Relaxed structures: Y2PBrCl2

In Y2PBrCl2, every Br atom was replaced by F or I. Each began in the structure of Y2PBrCl2, and the atoms and the lattice relaxed within its symmetry.

Y2PICl2 (Pmmm), held on the lattice of Y2PBrCl2, relaxed in PBEsol (VASP):
{"group": "Pmmm", "cell": {"a": 5.387, "b": 5.474, "c": 5.474}, "sites": [["Cl", "1a", 0, 0, 0], ["Cl", "1d", 0.5, 0, 0.5], ["I", "1f", 0.5, 0.5, 0], ["P", "1g", 0, 0.5, 0.5], ["Y", "1c", 0, 0, 0.5], ["Y", "1e", 0, 0.5, 0]]}
